Relaxed structures from a DFT study of the reaction Ru(C6H6)(chd)* → Ru(chd)* + C6H6* on Ru(0001) precovered with 1.3 chd per nm²

They can include metastable forms and reference structures, such as a clean host or a free molecule. Learned potentials proposed many of the starting structures, and made any amorphous part.

A slab (C12H16Ru100), relaxed in rev-vdW-DF2 with the first 50 atoms held:
128
Lattice="13.5531 0 0 -6.7765 11.7373 0 0 0 27.5" pbc="T T F"
Ru 0 1.565 6
Ru 2.711 1.565 6
Ru 5.421 1.565 6
Ru 8.132 1.565 6
Ru 10.842 1.565 6
Ru -1.355 3.912 6
Ru 1.355 3.912 6
Ru 4.066 3.912 6
Ru 6.777 3.912 6
Ru 9.487 3.912 6
Ru -2.711 6.26 6
Ru 0 6.26 6
Ru 2.711 6.26 6
Ru 5.421 6.26 6
Ru 8.132 6.26 6
Ru -4.066 8.607 6
Ru -1.355 8.607 6
Ru 1.355 8.607 6
Ru 4.066 8.607 6
Ru 6.776 8.607 6
Ru -5.421 10.955 6
Ru -2.711 10.955 6
Ru 0 10.955 6
Ru 2.711 10.955 6
Ru 5.421 10.955 6
Ru 1.355 0.782 8.138
Ru 4.066 0.782 8.138
Ru 6.777 0.782 8.138
Ru 9.487 0.782 8.138
Ru 12.198 0.782 8.138
Ru 0 3.13 8.138
Ru 2.711 3.13 8.138
Ru 5.421 3.13 8.138
Ru 8.132 3.13 8.138
Ru 10.843 3.13 8.138
Ru -1.355 5.477 8.138
Ru 1.355 5.477 8.138
Ru 4.066 5.477 8.138
Ru 6.777 5.477 8.138
Ru 9.487 5.477 8.138
Ru -2.711 7.825 8.138
Ru 0 7.825 8.138
Ru 2.711 7.825 8.138
Ru 5.421 7.825 8.138
Ru 8.132 7.825 8.138
Ru -4.066 10.172 8.138
Ru -1.355 10.172 8.138
Ru 1.355 10.172 8.138
Ru 4.066 10.172 8.138
Ru 6.777 10.172 8.138
Ru 1.35 3.912 10.248
Ru -4.067 8.607 10.244
Ru 0.004 1.57 10.271
Ru 2.714 1.572 10.276
Ru 5.423 1.565 10.277
Ru 8.138 1.565 10.277
Ru 10.843 1.563 10.267
Ru -1.354 3.913 10.284
Ru 4.065 3.905 10.265
Ru 6.776 3.91 10.275
Ru 9.488 3.91 10.275
Ru -2.706 6.267 10.275
Ru -0.005 6.27 10.284
Ru 2.729 6.252 10.278
Ru 5.412 6.256 10.274
Ru 8.138 6.264 10.268
Ru -1.353 8.6 10.262
Ru 1.361 8.606 10.28
Ru 4.067 8.607 10.267
Ru 6.779 8.609 10.281
Ru -5.428 10.964 10.277
Ru -2.695 10.953 10.288
Ru -0.004 10.953 10.278
Ru 2.717 10.961 10.275
Ru 5.424 10.954 10.275
Ru 1.341 0.77 12.326
Ru 4.064 0.773 12.323
Ru 6.799 0.804 12.334
Ru 9.494 0.787 12.34
Ru 12.204 0.783 12.335
Ru -0.02 3.117 12.329
Ru 8.14 3.134 12.337
Ru 10.849 3.133 12.338
Ru -1.377 5.44 12.324
Ru 9.485 5.442 12.331
Ru 1.329 5.487 12.334
Ru 6.834 5.505 12.316
Ru 5.444 7.848 12.333
Ru 8.113 7.813 12.32
Ru 2.722 7.855 12.326
Ru -4.089 10.186 12.333
Ru 1.418 10.198 12.323
Ru 4.078 10.161 12.341
Ru 6.756 10.181 12.336
Ru 5.479 3.119 12.362
Ru 4.116 5.494 12.429
Ru 0.052 7.841 12.351
Ru -1.304 10.189 12.438
Ru 2.675 3.099 12.461
Ru -2.739 7.795 12.454
H 1.124 5.718 14.204
H -4.352 10.308 14.209
C 4.429 4.122 14.331
C -0.967 8.862 14.344
C 3.343 3.163 14.517
H 5.466 3.731 14.472
C -2.017 7.856 14.506
H 0.081 8.519 14.501
C 1.994 3.629 14.56
C 4.203 5.523 14.6
C -3.385 8.265 14.561
C -1.255 10.253 14.61
H 3.598 2.165 14.886
H 1.244 2.91 14.903
C 1.718 5.07 14.949
H 5.086 6.103 14.892
H -1.728 6.862 14.859
H -4.097 7.512 14.909
H -0.4 10.867 14.913
C -3.722 9.691 14.951
H 2.751 6.94 15.336
H -2.775 11.601 15.346
C 2.955 5.857 15.388
C -2.521 10.528 15.393
H 0.964 5.064 15.759
H -4.476 9.656 15.76
H 3.153 5.621 16.454
H -2.315 10.302 16.46
